Relaxed structures from a DFT study of Zr(NMe2)4 adsorbed on bare monoclinic ZrO2(-111)

They can include metastable forms and reference structures, such as a clean host or a free molecule. Learned potentials proposed many of the starting structures, and made any amorphous part.

A slab (C8H24N4O72Zr37), relaxed in r2SCAN+rVV10 with the first 36 atoms held:
145
Lattice="11.9703 0 0 -4.9808 11.1149 0 0 0 33" pbc="T T F"
O 8.003 3.232 5
O 2.352 6.937 5
O -3.298 10.642 5
O 10.682 0.442 5.446
O 5.032 4.147 5.446
O -0.619 7.852 5.446
O 4.436 0.532 5.537
O -1.214 4.237 5.537
O 5.106 7.942 5.537
O 8.232 0.659 5.926
Zr 9.528 2.347 5.899
O 2.582 4.364 5.926
Zr 3.877 6.052 5.899
O -3.069 8.069 5.926
Zr -1.773 9.757 5.899
O 1.8 2.027 6.142
O 8.12 5.732 6.142
O 2.47 9.437 6.142
Zr 3.832 2.599 6.155
Zr -1.819 6.304 6.155
Zr 4.501 10.009 6.155
Zr 6.307 0.128 6.431
Zr 0.589 0.353 6.428
Zr 0.657 3.833 6.431
Zr 6.909 4.058 6.428
Zr 6.976 7.538 6.431
Zr 1.258 7.763 6.428
O 5.876 2.143 6.948
O 0.226 5.848 6.948
O 6.546 9.553 6.948
O -0.562 2.257 7.149
O 5.758 5.962 7.149
O 0.108 9.667 7.149
O 8.593 3.098 7.498
O 2.943 6.803 7.498
O -2.708 10.508 7.498
O 3.779 2.948 8.13
O -1.888 6.67 8.135
O 4.447 10.356 8.142
O 6.691 0.213 8.513
O 1.038 3.905 8.51
O 7.372 7.63 8.518
O 0.245 0.289 8.742
O 6.569 4.013 8.734
O 0.91 7.731 8.735
Zr 5.546 2.068 9.043
Zr -0.127 5.789 9.063
Zr 6.222 9.47 9.056
O 4.247 0.477 9.228
O -1.398 4.165 9.203
O 4.925 7.885 9.198
Zr -0.276 2.281 9.276
Zr 6.05 6.003 9.286
Zr 0.39 9.713 9.33
Zr 8.622 3.606 9.511
Zr 2.965 7.319 9.499
Zr -2.683 11 9.521
O 9.732 1.711 9.576
O 4.101 5.435 9.6
O -1.563 9.143 9.623
Zr 8.453 0.126 9.749
Zr 2.798 3.846 9.726
Zr -2.828 7.526 9.795
O 1.79 1.875 10.073
O 8.095 5.598 10.097
O 2.452 9.302 10.074
O 1.668 5.704 10.241
O 7.294 1.97 10.293
O -4.002 9.385 10.347
O 4.582 2.97 10.645
O -1.126 6.624 10.645
O 5.233 10.347 10.678
O -0.29 2.712 11.299
O 6.073 6.528 11.31
O 0.442 10.238 11.356
O 8.905 3.608 11.634
O 3.265 7.366 11.657
O -2.384 11.032 11.721
O 2.445 3.8 11.798
O 8.104 0.04 11.863
O -3.151 7.473 11.934
Zr 1.402 1.852 12.34
Zr 2.017 5.777 12.329
Zr 2.084 9.223 12.316
Zr 7.688 2.052 12.366
Zr 7.757 5.539 12.37
O 0.855 7.571 12.397
Zr -3.619 9.466 12.44
Zr 4.519 3.381 12.603
O 6.558 3.868 12.645
O 0.22 0.161 12.681
O 0.078 5.17 12.655
Zr -1.116 6.94 12.749
Zr 5.167 10.704 12.656
O 5.782 1.525 12.935
Zr -1.211 3.534 12.883
Zr 5.133 7.258 12.906
O 6.424 8.95 12.92
Zr -0.597 11.111 12.959
O 3.306 1.875 13.221
O 3.925 5.369 13.235
O 9.541 1.642 13.285
O -2.368 5.367 13.353
O 3.95 9.164 13.37
O -1.735 9.08 13.455
O 0.348 2.695 13.792
O 6.654 6.359 13.807
O 0.9 9.84 13.902
H 1.851 7.26 14.609
H 1.404 5.498 14.691
N -0.22 6.861 14.921
H -3.374 7.755 15.007
C 1.189 6.521 15.075
H -3.101 11.005 15.075
N 3.977 0.149 15.228
H 2.392 1.559 15.361
H -0.708 4.889 15.54
Zr -0.444 9.099 15.461
C 2.612 0.514 15.6
H 5.935 0.826 15.631
H 4.714 2.113 15.568
H -2.021 6.066 15.724
C -0.947 5.934 15.804
H 2.464 10.157 15.793
C 4.903 1.072 15.881
H 7.728 8.986 15.948
C -3.47 8.197 16.002
H 1.49 6.48 16.128
N -2.213 8.702 16.497
H 8.088 7.406 16.647
H 2.438 0.367 16.672
H 3.127 8.887 16.831
C 2.356 9.671 16.763
H -0.653 6.071 16.852
N 1.026 9.112 16.914
H 4.795 1.038 16.974
H 2.576 10.405 17.552
C -2.365 9.152 17.867
H -3.225 9.831 17.976
C 0.921 8.397 18.171
H -1.479 9.694 18.21
H 1.703 7.627 18.259
H -0.046 7.899 18.265
H -2.533 8.312 18.559
H 1.039 9.07 19.034

A slab (C8H24N4O72Zr37), relaxed in r2SCAN+rVV10 with the first 36 atoms held:
145
Lattice="11.9703 0 0 -4.9808 11.1149 0 0 0 33" pbc="T T F"
O 8.003 3.232 5
O 2.352 6.937 5
O -3.298 10.642 5
O 10.682 0.442 5.446
O 5.032 4.147 5.446
O -0.619 7.852 5.446
O 4.436 0.532 5.537
O -1.214 4.237 5.537
O 5.106 7.942 5.537
O 8.232 0.659 5.926
Zr 9.528 2.347 5.899
O 2.582 4.364 5.926
Zr 3.877 6.052 5.899
O -3.069 8.069 5.926
Zr -1.773 9.757 5.899
O 1.8 2.027 6.142
O 8.12 5.732 6.142
O 2.47 9.437 6.142
Zr 3.832 2.599 6.155
Zr -1.819 6.304 6.155
Zr 4.501 10.009 6.155
Zr 6.307 0.128 6.431
Zr 0.589 0.353 6.428
Zr 0.657 3.833 6.431
Zr 6.909 4.058 6.428
Zr 6.976 7.538 6.431
Zr 1.258 7.763 6.428
O 5.876 2.143 6.948
O 0.226 5.848 6.948
O 6.546 9.553 6.948
O -0.562 2.257 7.149
O 5.758 5.962 7.149
O 0.108 9.667 7.149
O 8.593 3.098 7.498
O 2.943 6.803 7.498
O -2.708 10.508 7.498
O 3.779 2.948 8.13
O -1.887 6.671 8.136
O 4.446 10.356 8.142
O 6.691 0.214 8.513
O 1.038 3.905 8.509
O 7.372 7.629 8.518
O 0.245 0.29 8.741
O 6.57 4.013 8.735
O 0.909 7.73 8.735
Zr 5.547 2.068 9.043
Zr -0.127 5.789 9.063
Zr 6.221 9.47 9.056
O 4.247 0.477 9.226
O -1.398 4.166 9.202
O 4.926 7.885 9.201
Zr -0.276 2.281 9.275
Zr 6.051 6.003 9.286
Zr 0.39 9.713 9.33
Zr 8.622 3.607 9.512
Zr 2.965 7.318 9.499
Zr -2.683 11.001 9.52
O 9.732 1.713 9.577
O 4.1 5.434 9.598
O -1.562 9.143 9.626
Zr 8.453 0.126 9.75
Zr 2.799 3.845 9.725
Zr -2.828 7.525 9.795
O 1.789 1.875 10.073
O 8.096 5.599 10.097
O 2.452 9.302 10.073
O 1.668 5.702 10.24
O 7.295 1.971 10.294
O -4.002 9.385 10.343
O 4.583 2.971 10.644
O -1.127 6.62 10.649
O 5.233 10.351 10.677
O -0.289 2.716 11.3
O 6.072 6.518 11.311
O 0.444 10.244 11.355
O 8.905 3.611 11.636
O 3.267 7.366 11.656
O -2.386 11.033 11.719
O 2.444 3.798 11.797
O 8.104 0.038 11.864
O -3.149 7.474 11.934
Zr 1.401 1.853 12.342
Zr 2.018 5.775 12.326
Zr 2.078 9.223 12.314
Zr 7.687 2.053 12.367
Zr 7.759 5.541 12.376
O 0.854 7.569 12.373
Zr -3.621 9.465 12.435
Zr 4.521 3.377 12.603
O 0.22 0.159 12.693
O 6.56 3.868 12.656
O 0.082 5.174 12.671
Zr 5.164 10.701 12.655
Zr -1.113 6.947 12.751
O 5.78 1.521 12.926
Zr -1.212 3.535 12.884
Zr 5.132 7.256 12.903
O 6.415 8.946 12.897
Zr -0.601 11.107 12.96
O 3.303 1.874 13.223
O 3.925 5.366 13.233
O 9.542 1.644 13.285
O -2.362 5.372 13.356
O 3.945 9.161 13.376
O -1.739 9.091 13.454
O 0.347 2.694 13.794
O 6.656 6.364 13.81
O 0.888 9.813 13.901
H 1.895 7.243 14.555
H 1.435 5.493 14.712
N -0.169 6.881 14.923
H 1.895 0.096 15.05
H -3.742 9.206 15.041
C 1.236 6.53 15.063
N 4.009 0.166 15.227
H 2.535 1.669 15.501
H 4.841 2.094 15.538
H -0.685 4.899 15.481
Zr -0.452 9.102 15.477
C 2.673 0.592 15.639
H 6.003 0.749 15.606
H -1.968 6.102 15.732
H 2.61 9.105 15.71
C -0.895 5.938 15.785
C 4.987 1.049 15.862
H 7.907 7.684 15.87
C -3.637 8.69 16
H 1.557 6.527 16.113
N -2.26 8.656 16.425
H 2.481 0.341 16.691
H 7.694 9.235 16.712
C 2.375 9.344 16.748
H -0.572 6.025 16.831
H 4.885 1.036 16.955
N 0.945 9.326 16.988
H 2.799 10.34 16.953
H 2.906 8.63 17.396
H -2.709 7.106 17.797
C -2.2 8.08 17.759
H -1.169 7.916 18.079
C 0.659 9.768 18.338
H -2.685 8.729 18.505
H -0.411 9.93 18.488
H 1.167 10.72 18.553
H 1 9.044 19.093

A slab (C8H24N4O72Zr37), relaxed in r2SCAN+rVV10 with the first 36 atoms held:
145
Lattice="11.9703 0 0 -4.9808 11.1149 0 0 0 33" pbc="T T F"
O 8.003 3.232 5
O 2.352 6.937 5
O -3.298 10.642 5
O 10.682 0.442 5.446
O 5.032 4.147 5.446
O -0.619 7.852 5.446
O 4.436 0.532 5.537
O -1.214 4.237 5.537
O 5.106 7.942 5.537
O 8.232 0.659 5.926
Zr 9.528 2.347 5.899
O 2.582 4.364 5.926
Zr 3.877 6.052 5.899
O -3.069 8.069 5.926
Zr -1.773 9.757 5.899
O 1.8 2.027 6.142
O 8.12 5.732 6.142
O 2.47 9.437 6.142
Zr 3.832 2.599 6.155
Zr -1.819 6.304 6.155
Zr 4.501 10.009 6.155
Zr 6.307 0.128 6.431
Zr 0.589 0.353 6.428
Zr 0.657 3.833 6.431
Zr 6.909 4.058 6.428
Zr 6.976 7.538 6.431
Zr 1.258 7.763 6.428
O 5.876 2.143 6.948
O 0.226 5.848 6.948
O 6.546 9.553 6.948
O -0.562 2.257 7.149
O 5.758 5.962 7.149
O 0.108 9.667 7.149
O 8.593 3.098 7.498
O 2.943 6.803 7.498
O -2.708 10.508 7.498
O 3.763 2.967 8.136
O -1.874 6.651 8.142
O 4.449 10.358 8.13
O 6.688 0.2 8.509
O 1.052 3.925 8.518
O 7.361 7.624 8.513
O 0.25 0.308 8.735
O 6.56 4.026 8.735
O 0.915 7.7 8.741
Zr 6.217 9.478 9.043
Zr 5.523 2.084 9.063
Zr -0.098 5.766 9.056
O 4.253 0.461 9.202
O -1.394 4.18 9.202
O 4.916 7.887 9.227
Zr -0.269 2.298 9.286
Zr 6.041 6.009 9.33
Zr 0.394 9.691 9.275
Zr 8.615 3.613 9.499
Zr 2.967 7.296 9.52
Zr -2.678 11.017 9.512
O 9.75 1.73 9.597
O 4.089 5.439 9.627
O -1.569 9.123 9.576
Zr 8.449 0.141 9.725
Zr -2.848 7.537 9.75
Zr 2.823 3.82 9.796
O 1.777 1.894 10.098
O 8.103 5.597 10.072
O 2.458 9.286 10.072
O 7.319 1.997 10.239
O 1.648 5.681 10.343
O -4.005 9.381 10.294
O 4.523 2.915 10.649
O 5.253 10.383 10.644
O -1.086 6.649 10.676
O -0.249 2.809 11.312
O 0.38 10.123 11.301
O 6.096 6.54 11.355
O -2.396 11.021 11.636
O 8.917 3.661 11.656
O 3.261 7.33 11.718
O 8.094 0.093 11.797
O 2.502 3.769 11.935
O -3.196 7.448 11.864
Zr 7.668 2.069 12.325
Zr 7.729 5.518 12.314
Zr 2.07 9.263 12.343
Zr 1.44 1.836 12.375
O 6.504 3.863 12.371
Zr 2.029 5.761 12.437
Zr -3.613 9.463 12.367
Zr 5.19 10.787 12.603
O 0.24 0.163 12.658
O 5.732 1.469 12.67
Zr -1.156 6.995 12.655
O 0.89 7.568 12.701
Zr 4.538 3.242 12.75
Zr -1.189 3.55 12.903
O 0.092 5.239 12.888
O 6.45 8.931 12.92
Zr -0.543 10.944 12.885
Zr 5.049 7.403 12.958
O 9.575 1.661 13.233
O 3.973 9.284 13.222
O -1.759 9.055 13.285
O 3.288 1.666 13.356
O 3.917 5.393 13.447
O -2.375 5.456 13.377
O 0.336 2.66 13.811
O 1.016 10.105 13.795
O 6.537 6.105 13.902
H 7.544 3.542 14.557
H 7.084 1.792 14.713
N 5.479 3.179 14.922
H 1.907 5.67 15.02
C 6.883 2.829 15.064
H 2.593 7.593 15.077
N 4.711 7.593 15.23
H 4.963 1.198 15.485
Zr 5.192 5.401 15.471
H 3.288 9.136 15.541
H 5.597 9.498 15.534
H 6.725 8.124 15.581
H 3.679 2.402 15.729
H 1.566 4.065 15.677
H 8.241 5.411 15.73
C 3.393 8.053 15.664
C 4.751 2.238 15.785
C 1.989 5.051 15.919
C 5.72 8.448 15.853
H 7.203 2.825 16.114
N 3.356 4.981 16.375
H 1.332 5.527 16.664
H 3.206 7.795 16.715
H 5.073 2.329 16.831
C 8.001 5.626 16.772
H 5.634 8.434 16.948
N 6.569 5.603 17.004
H 8.422 6.617 17.003
H 8.528 4.897 17.407
H 2.851 3.419 17.717
C 3.378 4.384 17.701
H 4.4 4.197 18.039
H 2.891 5.033 18.446
C 6.274 6.019 18.361
H 5.204 6.176 18.506
H 6.78 6.967 18.597
H 6.612 5.28 19.104

A slab (C8H24N4O72Zr37), relaxed in r2SCAN+rVV10 with the first 36 atoms held:
145
Lattice="11.9703 0 0 -4.9808 11.1149 0 0 0 33" pbc="T T F"
O 8.003 3.232 5
O 2.352 6.937 5
O -3.298 10.642 5
O 10.682 0.442 5.446
O 5.032 4.147 5.446
O -0.619 7.852 5.446
O 4.436 0.532 5.537
O -1.214 4.237 5.537
O 5.106 7.942 5.537
O 8.232 0.659 5.926
Zr 9.528 2.347 5.899
O 2.582 4.364 5.926
Zr 3.877 6.052 5.899
O -3.069 8.069 5.926
Zr -1.773 9.757 5.899
O 1.8 2.027 6.142
O 8.12 5.732 6.142
O 2.47 9.437 6.142
Zr 3.832 2.599 6.155
Zr -1.819 6.304 6.155
Zr 4.501 10.009 6.155
Zr 6.307 0.128 6.431
Zr 0.589 0.353 6.428
Zr 0.657 3.833 6.431
Zr 6.909 4.058 6.428
Zr 6.976 7.538 6.431
Zr 1.258 7.763 6.428
O 5.876 2.143 6.948
O 0.226 5.848 6.948
O 6.546 9.553 6.948
O -0.562 2.257 7.149
O 5.758 5.962 7.149
O 0.108 9.667 7.149
O 8.593 3.098 7.498
O 2.943 6.803 7.498
O -2.708 10.508 7.498
O 3.781 2.936 8.138
O -1.884 6.67 8.138
O 4.43 10.37 8.136
O 6.702 0.221 8.517
O 1.038 3.905 8.514
O 7.357 7.592 8.504
O 0.243 0.322 8.733
O 6.574 3.997 8.744
O 0.917 7.721 8.735
Zr -0.123 5.789 9.037
Zr 5.546 2.045 9.052
Zr 6.22 9.48 9.074
O 4.241 0.471 9.227
O 4.926 7.873 9.218
Zr -0.278 2.292 9.319
O -1.392 4.18 9.253
Zr 6.05 5.987 9.274
Zr 0.399 9.716 9.281
Zr 8.62 3.602 9.507
Zr 2.975 7.304 9.501
Zr -2.713 10.963 9.522
O 9.729 1.742 9.589
O 4.084 5.406 9.561
O -1.541 9.14 9.612
Zr 2.807 3.828 9.732
Zr 8.494 0.111 9.783
Zr -2.882 7.586 9.787
O 1.805 1.865 10.085
O 8.117 5.599 10.09
O 2.457 9.295 10.092
O -4.002 9.389 10.226
O 7.31 1.973 10.339
O 1.639 5.667 10.279
O -1.092 6.674 10.646
O 4.585 2.941 10.667
O 5.247 10.387 10.657
O 6.037 6.415 11.299
O 0.465 10.294 11.287
O -0.249 2.69 11.369
O 3.271 7.271 11.603
O 8.942 3.648 11.693
O 2.464 3.729 11.838
O -2.561 11.039 11.755
O 8.158 0.045 11.934
O -3.217 7.521 11.899
Zr 1.483 1.793 12.278
Zr 7.751 5.569 12.34
Zr 2.059 5.74 12.344
Zr 2.094 9.219 12.337
Zr 7.709 2.058 12.392
Zr 4.546 3.305 12.635
O 6.576 3.871 12.641
Zr -1.104 7.06 12.6
O 0.946 7.545 12.651
O 6.361 8.894 12.698
Zr -3.599 9.463 12.727
Zr 5.131 10.575 12.769
Zr -1.262 3.728 12.909
O 0.131 5.226 12.868
Zr 5.11 7.209 12.878
Zr -0.471 10.955 12.909
O 5.824 1.56 12.956
O -1.458 9.04 13.023
O 0.162 0.238 13.109
O 9.682 1.671 13.323
O 3.348 1.759 13.312
O 3.906 5.325 13.279
O -2.342 5.538 13.303
O 3.906 8.997 13.32
O 6.662 6.372 13.797
O 1.054 10.083 13.798
O 0.484 2.688 13.867
N -3.375 9.444 14.823
Zr 11.275 1.476 14.947
H 2.227 0.336 15.001
H 8.245 2.903 15.001
H 8.23 7.381 15.013
H 8.236 0.734 15.105
N 5.078 10.743 15.136
N 10.283 3.466 15.177
H -1.466 10.243 15.307
H 8.509 4.603 15.428
H -2.049 7.873 15.357
C -3.117 8.168 15.447
H 3.064 10.134 15.424
C -2.558 10.459 15.421
H 6.595 9.338 15.521
C 8.883 3.582 15.576
H 4.928 8.681 15.577
C 3.712 10.997 15.612
H 0.138 4.395 15.685
H -1.288 5.451 15.798
C 5.567 9.546 15.817
C -0.914 4.432 15.967
H 1.868 2.55 16.143
H -3.33 8.202 16.528
H -2.724 10.536 16.505
H 8.743 3.321 16.635
H 8.673 0.086 16.693
N 0.184 1.476 16.809
H 5.529 9.664 16.909
H -0.994 4.216 17.04
C 1.43 2.172 17.07
H 2.167 1.506 17.541
H 1.281 3.024 17.75
H 10.587 0.539 17.851
C -0.403 0.984 18.035
H 0.226 0.215 18.508
H -0.535 1.793 18.77
